Relaxed structures from a DFT study of Mg(EtCp)2 adsorbed on bare Cu(111)

They can include metastable forms and reference structures, such as a clean host or a free molecule. Learned potentials proposed many of the starting structures, and made any amorphous part.

A slab (C14Cu108H18Mg), relaxed in r2SCAN+rVV10 with the first 54 atoms held:
141
Lattice="13.0813 0 0 -6.5407 11.3288 0 0 0 30" pbc="T T F"
Cu 2.907 0 5
Cu 7.267 0 5
Cu 11.628 0 5
Cu 0.727 1.259 5
Cu 5.087 1.259 5
Cu 9.448 1.259 5
Cu -1.454 2.518 5
Cu 2.907 2.518 5
Cu 7.267 2.518 5
Cu 0.727 3.776 5
Cu 5.087 3.776 5
Cu 9.448 3.776 5
Cu -1.454 5.035 5
Cu 2.907 5.035 5
Cu 7.267 5.035 5
Cu -3.634 6.294 5
Cu 0.727 6.294 5
Cu 5.087 6.294 5
Cu -1.454 7.553 5
Cu 2.907 7.553 5
Cu 7.267 7.553 5
Cu -3.634 8.811 5
Cu 0.727 8.811 5
Cu 5.087 8.811 5
Cu -5.814 10.07 5
Cu -1.454 10.07 5
Cu 2.907 10.07 5
Cu 1.454 0 7.056
Cu 5.814 0 7.056
Cu 10.174 0 7.056
Cu -0.727 1.259 7.056
Cu 3.634 1.259 7.056
Cu 7.994 1.259 7.056
Cu 1.454 2.518 7.056
Cu 5.814 2.518 7.056
Cu 10.174 2.518 7.056
Cu -0.727 3.776 7.056
Cu 3.634 3.776 7.056
Cu 7.994 3.776 7.056
Cu -2.907 5.035 7.056
Cu 1.454 5.035 7.056
Cu 5.814 5.035 7.056
Cu -0.727 6.294 7.056
Cu 3.634 6.294 7.056
Cu 7.994 6.294 7.056
Cu -2.907 7.553 7.056
Cu 1.454 7.553 7.056
Cu 5.814 7.553 7.056
Cu -5.087 8.811 7.056
Cu -0.727 8.811 7.056
Cu 3.634 8.811 7.056
Cu -2.907 10.07 7.056
Cu 1.454 10.07 7.056
Cu 5.814 10.07 7.056
Cu 2.172 1.243 9.099
Cu 10.892 1.247 9.097
Cu 6.528 1.254 9.092
Cu -0.01 2.498 9.099
Cu 4.35 2.505 9.1
Cu 8.71 2.508 9.096
Cu 2.166 3.757 9.091
Cu 6.533 3.766 9.1
Cu 10.891 3.76 9.1
Cu -0.012 5.011 9.089
Cu 4.352 5.02 9.094
Cu 8.714 5.022 9.1
Cu -2.187 6.278 9.099
Cu 2.176 6.289 9.114
Cu 6.536 6.283 9.094
Cu -0.006 7.538 9.096
Cu 4.342 7.539 9.119
Cu 8.72 7.539 9.098
Cu -2.188 8.798 9.099
Cu 2.183 8.794 9.127
Cu 6.538 8.797 9.095
Cu -4.363 10.055 9.098
Cu -0.006 10.058 9.098
Cu 4.348 10.055 9.113
Cu -2.188 11.317 9.099
Cu 2.171 11.316 9.103
Cu 6.535 11.313 9.096
Cu 7.238 0 11.119
Cu 0.718 1.238 11.142
Cu 5.07 1.242 11.141
Cu 9.436 1.26 11.133
Cu 2.892 2.49 11.141
Cu 7.253 2.502 11.139
Cu 11.617 2.499 11.143
Cu 0.712 3.748 11.141
Cu 5.076 3.751 11.14
Cu 9.435 3.76 11.142
Cu -1.471 5.008 11.142
Cu 2.896 4.986 11.114
Cu 7.261 5.014 11.143
Cu 0.69 6.249 11.109
Cu 5.095 6.253 11.119
Cu 9.439 6.273 11.142
Cu -1.473 7.529 11.139
Cu 7.267 7.529 11.133
Cu -3.643 8.79 11.143
Cu 0.694 8.794 11.117
Cu 5.102 8.793 11.125
Cu -1.472 10.053 11.142
Cu 7.268 10.051 11.134
Cu -3.645 11.307 11.141
Cu 5.086 11.323 11.129
Cu 2.899 7.512 11.209
Cu 2.891 10.091 11.16
H 0.96 8.542 13.415
H 2.718 6.495 13.524
C 2.037 8.633 13.532
C 2.967 7.548 13.57
H 5.318 11.126 13.578
C 2.741 9.822 13.873
H 2.31 10.812 13.944
C 4.237 8.087 13.953
H 6.898 9.234 13.954
H 5.149 7.517 14.061
C 4.102 9.488 14.138
H 0.421 6.218 14.334
C 5.19 10.468 14.455
H -1.264 5.819 14.635
C 6.529 9.834 14.792
H -5.805 10.601 14.997
C -0.31 6.02 15.124
H 4.865 11.136 15.261
H -0.001 5.108 15.639
H -0.807 8.074 15.551
Mg 2.737 8.379 15.739
H 6.46 9.183 15.668
C -0.431 7.196 16.088
H 2.016 5.668 16.85
H -1.197 6.961 16.836
C 0.84 7.566 16.802
C 1.935 6.714 17.109
C 1.15 8.85 17.325
H 0.512 9.721 17.262
C 2.91 7.465 17.823
C 2.422 8.791 17.959
H 3.841 7.085 18.217
H 2.914 9.602 18.477

The free adsorbate (C14H18Mg), relaxed in r2SCAN+rVV10:
33
C14H18Mg
Mg -0.025 0.043 0.001
C -1.363 0.585 1.818
C -1.687 -0.746 1.445
C -3.037 -1.232 1.007
C -2.997 -2.281 -0.101
C -0.515 -1.53 1.633
C 0.515 -0.687 2.131
C -0.009 0.623 2.244
H -2.047 1.422 1.796
H -3.633 -0.375 0.681
H -3.564 -1.65 1.873
H -4.004 -2.602 -0.374
H -2.513 -1.887 -0.997
H -2.442 -3.167 0.212
H -0.426 -2.591 1.453
H 1.519 -0.996 2.381
H 0.522 1.494 2.598
C 0.118 1.594 -1.718
C 1.442 1.174 -1.425
C 2.564 2.06 -0.968
C 3.488 1.42 0.064
C 1.514 -0.216 -1.714
C 0.246 -0.643 -2.194
C -0.619 0.478 -2.196
H -0.254 2.604 -1.612
H 3.159 2.361 -1.839
H 2.142 2.984 -0.563
H 3.955 0.516 -0.329
H 2.936 1.142 0.965
H 4.286 2.105 0.355
H 2.389 -0.842 -1.612
H -0.008 -1.645 -2.505
H -1.652 0.485 -2.51

A slab (C14Cu108H18Mg), relaxed in rev-vdW-DF2 with the first 54 atoms held:
141
Lattice="13.2553 0 0 -6.6277 11.4794 0 0 0 30.399" pbc="T T F"
Cu 2.946 0 5.066
Cu 7.364 0 5.066
Cu 11.783 0 5.066
Cu 0.737 1.276 5.066
Cu 5.155 1.276 5.066
Cu 9.574 1.276 5.066
Cu -1.473 2.551 5.066
Cu 2.946 2.551 5.066
Cu 7.364 2.551 5.066
Cu 0.737 3.826 5.066
Cu 5.155 3.826 5.066
Cu 9.574 3.826 5.066
Cu -1.473 5.102 5.066
Cu 2.946 5.102 5.066
Cu 7.364 5.102 5.066
Cu -3.682 6.378 5.066
Cu 0.737 6.378 5.066
Cu 5.155 6.378 5.066
Cu -1.473 7.654 5.066
Cu 2.946 7.654 5.066
Cu 7.364 7.654 5.066
Cu -3.682 8.928 5.066
Cu 0.737 8.928 5.066
Cu 5.155 8.928 5.066
Cu -5.891 10.204 5.066
Cu -1.473 10.204 5.066
Cu 2.946 10.204 5.066
Cu 1.473 0 7.15
Cu 5.891 0 7.15
Cu 10.309 0 7.15
Cu -0.737 1.276 7.15
Cu 3.682 1.276 7.15
Cu 8.1 1.276 7.15
Cu 1.473 2.551 7.15
Cu 5.891 2.551 7.15
Cu 10.309 2.551 7.15
Cu -0.737 3.826 7.15
Cu 3.682 3.826 7.15
Cu 8.1 3.826 7.15
Cu -2.946 5.102 7.15
Cu 1.473 5.102 7.15
Cu 5.891 5.102 7.15
Cu -0.737 6.378 7.15
Cu 3.682 6.378 7.15
Cu 8.1 6.378 7.15
Cu -2.946 7.654 7.15
Cu 1.473 7.654 7.15
Cu 5.891 7.654 7.15
Cu -5.155 8.928 7.15
Cu -0.737 8.928 7.15
Cu 3.682 8.928 7.15
Cu -2.946 10.204 7.15
Cu 1.473 10.204 7.15
Cu 5.891 10.204 7.15
Cu 2.198 1.256 9.219
Cu 6.613 1.265 9.214
Cu 11.034 1.259 9.216
Cu -0.012 2.529 9.22
Cu 4.406 2.533 9.219
Cu 8.824 2.537 9.217
Cu 2.193 3.804 9.211
Cu 6.617 3.81 9.219
Cu 11.035 3.807 9.22
Cu -0.012 5.076 9.211
Cu 4.407 5.082 9.212
Cu 8.828 5.085 9.219
Cu -2.218 6.358 9.219
Cu 2.204 6.369 9.235
Cu 6.621 6.362 9.212
Cu -0.01 7.633 9.214
Cu 4.399 7.635 9.237
Cu 8.833 7.635 9.217
Cu -2.219 8.911 9.219
Cu 2.208 8.905 9.243
Cu 6.619 8.909 9.217
Cu -4.425 10.185 9.217
Cu -0.009 10.189 9.215
Cu 4.406 10.185 9.227
Cu -2.219 11.462 9.219
Cu 2.196 11.465 9.217
Cu 6.619 11.46 9.216
Cu 0.723 1.247 11.291
Cu 5.136 1.25 11.29
Cu 9.557 1.264 11.287
Cu 2.927 2.517 11.292
Cu 7.347 2.527 11.29
Cu 11.767 2.525 11.293
Cu 0.719 3.794 11.293
Cu 5.14 3.794 11.29
Cu 9.558 3.801 11.29
Cu 2.93 5.05 11.265
Cu -1.492 5.07 11.293
Cu 7.354 5.073 11.292
Cu 0.702 6.334 11.265
Cu 5.158 6.329 11.262
Cu 9.561 6.35 11.291
Cu -1.492 7.623 11.29
Cu 7.358 7.622 11.281
Cu -3.695 8.9 11.291
Cu 0.703 8.905 11.263
Cu 5.158 8.905 11.282
Cu -1.493 10.179 11.292
Cu 2.924 10.214 11.288
Cu 7.358 10.177 11.282
Cu -3.697 11.451 11.29
Cu 0.709 11.466 11.276
Cu 5.146 11.463 11.279
Cu 2.934 7.615 11.361
H 2.887 6.585 13.708
C 3.101 7.651 13.79
H 1.049 8.586 13.778
H 5.405 11.261 13.78
C 2.129 8.701 13.883
H 5.321 7.674 14.147
C 4.381 8.223 14.107
H 7.035 9.414 14.22
C 2.813 9.9 14.233
C 4.208 9.61 14.38
H 2.356 10.881 14.36
C 5.279 10.62 14.679
H 0.671 6.23 14.804
C 6.633 10.021 15.047
H -5.892 10.816 15.253
H -0.524 5.099 15.458
H 4.93 11.306 15.471
C 0.414 5.625 15.687
H 1.2 4.864 15.809
H 6.565 9.378 15.939
Mg 3.01 8.367 16.023
H -0.517 7.251 16.772
C 0.266 6.494 16.941
H 3.097 5.591 17.265
C 1.524 7.188 17.393
C 2.825 6.613 17.522
H -0.103 5.861 17.769
C 1.615 8.534 17.856
H 0.787 9.239 17.903
C 3.704 7.593 18.071
H 4.756 7.447 18.308
C 2.955 8.786 18.277
H 3.329 9.714 18.704

A slab (C14Cu108H18Mg), relaxed in vdW-DF2 with the first 54 atoms held:
141
Lattice="13.7917 0 0 -6.8958 11.9439 0 0 0 31.629" pbc="T T F"
Cu 3.065 0 5.271
Cu 7.662 0 5.271
Cu 12.259 0 5.271
Cu 0.766 1.327 5.271
Cu 5.363 1.327 5.271
Cu 9.961 1.327 5.271
Cu -1.533 2.655 5.271
Cu 3.065 2.655 5.271
Cu 7.662 2.655 5.271
Cu 0.767 3.981 5.271
Cu 5.363 3.981 5.271
Cu 9.961 3.981 5.271
Cu -1.533 5.308 5.271
Cu 3.065 5.308 5.271
Cu 7.662 5.308 5.271
Cu -3.831 6.636 5.271
Cu 0.766 6.636 5.271
Cu 5.363 6.636 5.271
Cu -1.533 7.963 5.271
Cu 3.065 7.963 5.271
Cu 7.662 7.963 5.271
Cu -3.831 9.289 5.271
Cu 0.767 9.289 5.271
Cu 5.363 9.289 5.271
Cu -6.13 10.617 5.271
Cu -1.533 10.617 5.271
Cu 3.065 10.617 5.271
Cu 1.533 0 7.439
Cu 6.13 0 7.439
Cu 10.726 0 7.439
Cu -0.766 1.327 7.439
Cu 3.831 1.327 7.439
Cu 8.428 1.327 7.439
Cu 1.533 2.655 7.439
Cu 6.13 2.655 7.439
Cu 10.726 2.655 7.439
Cu -0.766 3.981 7.439
Cu 3.831 3.981 7.439
Cu 8.428 3.981 7.439
Cu -3.065 5.308 7.439
Cu 1.533 5.308 7.439
Cu 6.13 5.308 7.439
Cu -0.767 6.636 7.439
Cu 3.831 6.636 7.439
Cu 8.428 6.636 7.439
Cu -3.065 7.963 7.439
Cu 1.533 7.963 7.439
Cu 6.13 7.963 7.439
Cu -5.363 9.289 7.439
Cu -0.767 9.289 7.439
Cu 3.831 9.289 7.439
Cu -3.065 10.617 7.439
Cu 1.533 10.617 7.439
Cu 6.13 10.617 7.439
Cu 2.282 1.298 9.59
Cu 6.877 1.303 9.587
Cu 11.475 1.301 9.587
Cu -0.017 2.624 9.591
Cu 4.58 2.626 9.59
Cu 9.176 2.629 9.588
Cu 2.279 3.949 9.586
Cu 6.879 3.954 9.59
Cu 11.476 3.953 9.59
Cu -0.019 5.275 9.585
Cu 4.579 5.278 9.585
Cu 9.178 5.281 9.59
Cu -2.315 6.607 9.59
Cu 2.282 6.608 9.593
Cu 6.883 6.609 9.585
Cu -0.017 7.932 9.585
Cu 4.578 7.934 9.595
Cu 9.182 7.935 9.589
Cu -2.315 9.262 9.59
Cu 2.286 9.26 9.598
Cu 6.882 9.261 9.588
Cu -4.611 10.588 9.588
Cu -0.017 10.591 9.586
Cu 4.58 10.589 9.592
Cu -2.315 11.916 9.589
Cu 2.279 11.92 9.586
Cu 6.881 11.915 9.588
Cu 9.934 1.294 11.748
Cu 3.039 5.253 11.738
Cu 0.731 6.584 11.738
Cu 5.348 6.581 11.731
Cu 7.641 7.919 11.748
Cu 0.73 9.249 11.729
Cu 5.347 9.247 11.738
Cu 3.034 10.596 11.739
Cu 7.642 10.573 11.747
Cu 0.734 11.908 11.744
Cu 5.343 11.91 11.74
Cu 0.743 1.284 11.752
Cu 5.337 1.286 11.751
Cu 3.039 2.609 11.752
Cu 7.636 2.614 11.751
Cu 12.234 2.614 11.753
Cu 0.74 3.936 11.754
Cu 5.338 3.936 11.751
Cu 9.935 3.941 11.751
Cu -1.559 5.264 11.754
Cu 7.64 5.266 11.752
Cu 9.937 6.594 11.752
Cu -1.558 7.919 11.752
Cu 3.039 7.91 11.757
Cu -3.855 9.247 11.753
Cu -1.559 10.575 11.753
Cu -3.856 11.9 11.752
H 5.39 11.73 14.419
H 3.133 6.946 14.648
H 1.184 8.821 14.749
C 3.275 8.008 14.785
C 2.245 8.996 14.855
H 5.497 8.187 14.993
C 4.531 8.669 14.992
H 7.142 10.027 14.993
C 2.868 10.26 15.1
C 4.286 10.067 15.186
H 2.359 11.21 15.187
C 5.313 11.169 15.363
C 6.722 10.687 15.757
H -6.392 11.537 15.866
H 4.949 11.894 16.1
H 0.958 6.474 16.323
H 6.708 10.14 16.705
Mg 3.249 8.861 16.98
H -0.099 5.366 17.201
C 0.821 5.95 17.274
H 1.652 5.25 17.394
H -0.105 7.616 18.31
C 0.746 6.943 18.457
H 3.668 6.287 18.602
C 3.346 7.308 18.741
C 1.994 7.778 18.678
C 2.025 9.182 18.951
H 1.16 9.828 19
C 4.198 8.412 19.063
H 5.267 8.367 19.204
C 3.381 9.575 19.191
H 0.531 6.379 19.372
H 3.719 10.566 19.453

The free adsorbate (C14H18Mg), relaxed in rev-vdW-DF2:
33
C14H18Mg
Mg -0.945 0.83 -0.228
C -1.411 -1.349 0.46
C -0.591 -0.755 1.464
C 0.752 -1.246 1.926
C 0.638 -2.31 3.027
C -1.326 0.335 2.015
C -2.589 0.41 1.36
C -2.642 -0.634 0.395
H -1.145 -2.217 -0.142
H 1.35 -0.398 2.301
H 1.312 -1.668 1.074
H 1.63 -2.655 3.352
H 0.11 -1.907 3.903
H 0.071 -3.181 2.669
H -0.98 0.989 2.814
H -3.377 1.131 1.566
H -3.476 -0.854 -0.267
C 0.775 2.327 -0.705
C 0.916 1.232 -1.606
C 2.121 0.337 -1.717
C 1.812 -1.097 -2.153
C -0.255 1.207 -2.421
C -1.103 2.285 -2.029
C -0.464 2.98 -0.967
H 1.509 2.623 0.044
H 2.833 0.781 -2.437
H 2.649 0.324 -0.749
H 1.34 -1.121 -3.146
H 1.127 -1.59 -1.447
H 2.731 -1.698 -2.21
H -0.462 0.5 -3.222
H -2.064 2.536 -2.474
H -0.849 3.856 -0.45

The free adsorbate (C14H18Mg), relaxed in vdW-DF2:
33
C14H18Mg
Mg -0.954 0.841 -0.228
C -1.42 -1.362 0.469
C -0.607 -0.765 1.483
C 0.744 -1.255 1.958
C 0.631 -2.338 3.06
C -1.353 0.325 2.034
C -2.617 0.395 1.369
C -2.658 -0.65 0.399
H -1.15 -2.222 -0.127
H 1.329 -0.414 2.345
H 1.311 -1.667 1.115
H 1.62 -2.671 3.384
H 0.097 -1.948 3.93
H 0.08 -3.206 2.692
H -1.021 0.97 2.834
H -3.405 1.102 1.575
H -3.484 -0.875 -0.259
C 0.793 2.343 -0.723
C 0.923 1.25 -1.636
C 2.14 0.355 -1.773
C 1.833 -1.11 -2.153
C -0.258 1.236 -2.446
C -1.101 2.32 -2.04
C -0.449 3.006 -0.973
H 1.529 2.632 0.013
H 2.809 0.778 -2.532
H 2.703 0.375 -0.833
H 1.307 -1.17 -3.109
H 1.209 -1.593 -1.397
H 2.757 -1.685 -2.247
H -0.469 0.546 -3.249
H -2.052 2.581 -2.478
H -0.82 3.878 -0.456

A slab (C14Cu108H18Mg), relaxed in rev-vdW-DF2 with the first 54 atoms held:
141
Lattice="13.2553 0 0 -6.6277 11.4794 0 0 0 30.399" pbc="T T F"
Cu 2.946 0 5.066
Cu 7.364 0 5.066
Cu 11.783 0 5.066
Cu 0.737 1.276 5.066
Cu 5.155 1.276 5.066
Cu 9.574 1.276 5.066
Cu -1.473 2.551 5.066
Cu 2.946 2.551 5.066
Cu 7.364 2.551 5.066
Cu 0.737 3.826 5.066
Cu 5.155 3.826 5.066
Cu 9.574 3.826 5.066
Cu -1.473 5.102 5.066
Cu 2.946 5.102 5.066
Cu 7.364 5.102 5.066
Cu -3.682 6.378 5.066
Cu 0.737 6.378 5.066
Cu 5.155 6.378 5.066
Cu -1.473 7.654 5.066
Cu 2.946 7.654 5.066
Cu 7.364 7.654 5.066
Cu -3.682 8.928 5.066
Cu 0.737 8.928 5.066
Cu 5.155 8.928 5.066
Cu -5.891 10.204 5.066
Cu -1.473 10.204 5.066
Cu 2.946 10.204 5.066
Cu 1.473 0 7.15
Cu 5.891 0 7.15
Cu 10.309 0 7.15
Cu -0.737 1.276 7.15
Cu 3.682 1.276 7.15
Cu 8.1 1.276 7.15
Cu 1.473 2.551 7.15
Cu 5.891 2.551 7.15
Cu 10.309 2.551 7.15
Cu -0.737 3.826 7.15
Cu 3.682 3.826 7.15
Cu 8.1 3.826 7.15
Cu -2.946 5.102 7.15
Cu 1.473 5.102 7.15
Cu 5.891 5.102 7.15
Cu -0.737 6.378 7.15
Cu 3.682 6.378 7.15
Cu 8.1 6.378 7.15
Cu -2.946 7.654 7.15
Cu 1.473 7.654 7.15
Cu 5.891 7.654 7.15
Cu -5.155 8.928 7.15
Cu -0.737 8.928 7.15
Cu 3.682 8.928 7.15
Cu -2.946 10.204 7.15
Cu 1.473 10.204 7.15
Cu 5.891 10.204 7.15
Cu 2.198 1.257 9.218
Cu 6.618 1.252 9.191
Cu 11.035 1.266 9.207
Cu -0.014 2.538 9.209
Cu 4.402 2.533 9.191
Cu 8.822 2.533 9.212
Cu 2.2 3.806 9.223
Cu 6.61 3.808 9.192
Cu 11.033 3.812 9.213
Cu -0.007 5.086 9.214
Cu 4.408 5.075 9.209
Cu 8.815 5.086 9.214
Cu -2.223 6.365 9.21
Cu 2.203 6.359 9.215
Cu 6.625 6.373 9.245
Cu -0.004 7.639 9.209
Cu 4.417 7.635 9.217
Cu -2.243 8.912 9.245
Cu 2.203 8.911 9.216
Cu -0.007 10.186 9.215
Cu 4.415 10.186 9.216
Cu 6.627 11.447 9.237
Cu -2.222 11.453 9.204
Cu 2.197 11.462 9.22
Cu 8.813 7.659 9.287
Cu 6.638 8.908 9.271
Cu -4.438 10.17 9.266
Cu 5.14 1.248 11.242
Cu 2.954 0.013 11.261
Cu 11.735 0.004 11.261
Cu 0.718 1.294 11.265
Cu 9.55 1.255 11.286
Cu 2.943 2.535 11.312
Cu 7.339 2.516 11.265
Cu 11.763 2.534 11.285
Cu 0.72 3.809 11.291
Cu 5.133 3.787 11.283
Cu 9.555 3.788 11.278
Cu 7.335 5.024 11.285
Cu -1.478 5.071 11.275
Cu 2.923 5.07 11.292
Cu 5.1 6.321 11.27
Cu 9.573 6.312 11.25
Cu 0.73 6.35 11.283
Cu -1.454 7.62 11.256
Cu 2.922 7.626 11.288
Cu 0.731 8.907 11.286
Cu 5.105 8.905 11.268
Cu -1.456 10.194 11.273
Cu 2.92 10.185 11.291
Cu 0.721 11.465 11.302
Cu 7.312 7.555 11.4
Cu -3.643 8.917 11.422
Cu 7.335 10.229 11.365
Mg 5.808 2.413 13.497
H -3.311 6.14 13.517
C 6.825 9.067 13.486
C -5.42 10.073 13.493
C 7.463 7.787 13.591
H 5.755 9.245 13.613
C -4.146 9.401 13.639
H -5.585 11.127 13.715
C -4.38 8.006 13.758
H -1.534 7.953 13.754
H 6.95 6.868 13.877
H -3.215 9.906 13.897
H 9.037 1.191 14.118
H 9.25 3.718 14.052
C -3.416 6.965 14.256
C -2.033 7.488 14.624
H 10.692 2.933 14.729
C 9.622 3.119 14.901
C 8.853 1.806 15.021
H -1.386 6.67 14.971
H -0.001 11.348 15.013
H 9.375 6.483 15.136
C 6.407 0.917 15.209
C 7.369 1.971 15.223
H -2.089 8.245 15.422
C 5.127 1.462 15.51
C 6.664 3.176 15.52
H 4.195 0.905 15.59
H 7.107 4.165 15.623
C 5.281 2.863 15.7
H 9.525 3.728 15.814
H 9.262 1.219 15.863
H 4.494 3.568 15.96

A slab (C14Cu108H18Mg), relaxed in vdW-DF2 with the first 54 atoms held:
141
Lattice="13.7917 0 0 -6.8958 11.9439 0 0 0 31.629" pbc="T T F"
Cu 3.065 0 5.271
Cu 7.662 0 5.271
Cu 12.259 0 5.271
Cu 0.766 1.327 5.271
Cu 5.363 1.327 5.271
Cu 9.961 1.327 5.271
Cu -1.533 2.655 5.271
Cu 3.065 2.655 5.271
Cu 7.662 2.655 5.271
Cu 0.767 3.981 5.271
Cu 5.363 3.981 5.271
Cu 9.961 3.981 5.271
Cu -1.533 5.308 5.271
Cu 3.065 5.308 5.271
Cu 7.662 5.308 5.271
Cu -3.831 6.636 5.271
Cu 0.766 6.636 5.271
Cu 5.363 6.636 5.271
Cu -1.533 7.963 5.271
Cu 3.065 7.963 5.271
Cu 7.662 7.963 5.271
Cu -3.831 9.289 5.271
Cu 0.767 9.289 5.271
Cu 5.363 9.289 5.271
Cu -6.13 10.617 5.271
Cu -1.533 10.617 5.271
Cu 3.065 10.617 5.271
Cu 1.533 0 7.439
Cu 6.13 0 7.439
Cu 10.726 0 7.439
Cu -0.766 1.327 7.439
Cu 3.831 1.327 7.439
Cu 8.428 1.327 7.439
Cu 1.533 2.655 7.439
Cu 6.13 2.655 7.439
Cu 10.726 2.655 7.439
Cu -0.766 3.981 7.439
Cu 3.831 3.981 7.439
Cu 8.428 3.981 7.439
Cu -3.065 5.308 7.439
Cu 1.533 5.308 7.439
Cu 6.13 5.308 7.439
Cu -0.767 6.636 7.439
Cu 3.831 6.636 7.439
Cu 8.428 6.636 7.439
Cu -3.065 7.963 7.439
Cu 1.533 7.963 7.439
Cu 6.13 7.963 7.439
Cu -5.363 9.289 7.439
Cu -0.767 9.289 7.439
Cu 3.831 9.289 7.439
Cu -3.065 10.617 7.439
Cu 1.533 10.617 7.439
Cu 6.13 10.617 7.439
Cu 2.279 1.298 9.584
Cu 6.878 1.292 9.561
Cu 11.479 1.305 9.575
Cu -0.021 2.628 9.579
Cu 4.576 2.622 9.566
Cu 9.172 2.623 9.584
Cu 2.282 3.95 9.592
Cu 6.872 3.953 9.559
Cu 11.477 3.956 9.582
Cu -0.015 5.281 9.585
Cu 4.582 5.264 9.582
Cu 9.167 5.277 9.578
Cu -2.317 6.612 9.574
Cu 2.284 6.606 9.584
Cu 6.886 6.625 9.622
Cu -0.011 7.938 9.581
Cu 4.59 7.932 9.581
Cu -2.334 9.262 9.598
Cu 2.285 9.262 9.585
Cu -4.632 10.576 9.638
Cu -0.011 10.587 9.584
Cu 4.59 10.588 9.582
Cu -2.312 11.913 9.578
Cu 2.283 11.916 9.587
Cu 6.894 11.889 9.623
Cu 9.154 7.951 9.658
Cu 6.907 9.258 9.671
Cu 3.074 0.004 11.712
Cu 0.741 1.334 11.728
Cu 5.345 1.284 11.737
Cu 9.932 1.287 11.747
Cu 7.633 2.597 11.731
Cu 12.231 2.619 11.749
Cu 9.938 3.922 11.735
Cu 7.628 5.204 11.738
Cu -1.55 5.263 11.741
Cu 9.954 6.549 11.697
Cu 0.744 6.593 11.747
Cu 5.288 6.555 11.724
Cu -1.532 7.914 11.719
Cu 3.025 7.917 11.749
Cu 5.291 9.245 11.707
Cu -1.529 10.587 11.732
Cu 5.307 11.929 11.719
Cu 3.045 2.624 11.764
Cu 0.735 3.949 11.754
Cu 5.332 3.922 11.763
Cu 3.026 5.259 11.752
Cu 0.748 9.249 11.751
Cu -3.8 9.26 11.803
Cu 3.028 10.579 11.752
Cu 0.746 11.905 11.754
Cu 7.594 7.812 11.892
Cu 7.645 10.636 11.882
Mg 6.115 2.556 13.985
H -3.55 6.579 14.237
C 6.961 9.273 14.192
H 5.886 9.386 14.223
C -5.881 10.342 14.177
C 7.671 8.048 14.357
C -4.58 9.753 14.414
H -6.119 11.382 14.354
H -1.855 8.443 14.53
H 9.565 3.959 14.636
H 7.214 7.09 14.567
C -4.729 8.356 14.559
H -3.677 10.316 14.6
H 9.37 1.442 14.958
C -3.692 7.349 15.01
C -2.32 7.94 15.384
H 10.949 3.276 15.492
C 9.874 3.461 15.56
H 6.921 0.151 15.744
H -1.641 7.149 15.709
C 6.666 1.196 15.847
C 9.11 2.138 15.766
C 7.6 2.281 15.848
H 9.693 6.809 15.874
C 5.351 1.721 16.044
C 6.844 3.483 16.031
H 4.44 1.145 16.112
H 7.249 4.482 16.102
C 5.459 3.139 16.153
H -2.409 8.667 16.195
H 4.647 3.83 16.327
H 9.703 4.153 16.389
H 9.467 1.665 16.689
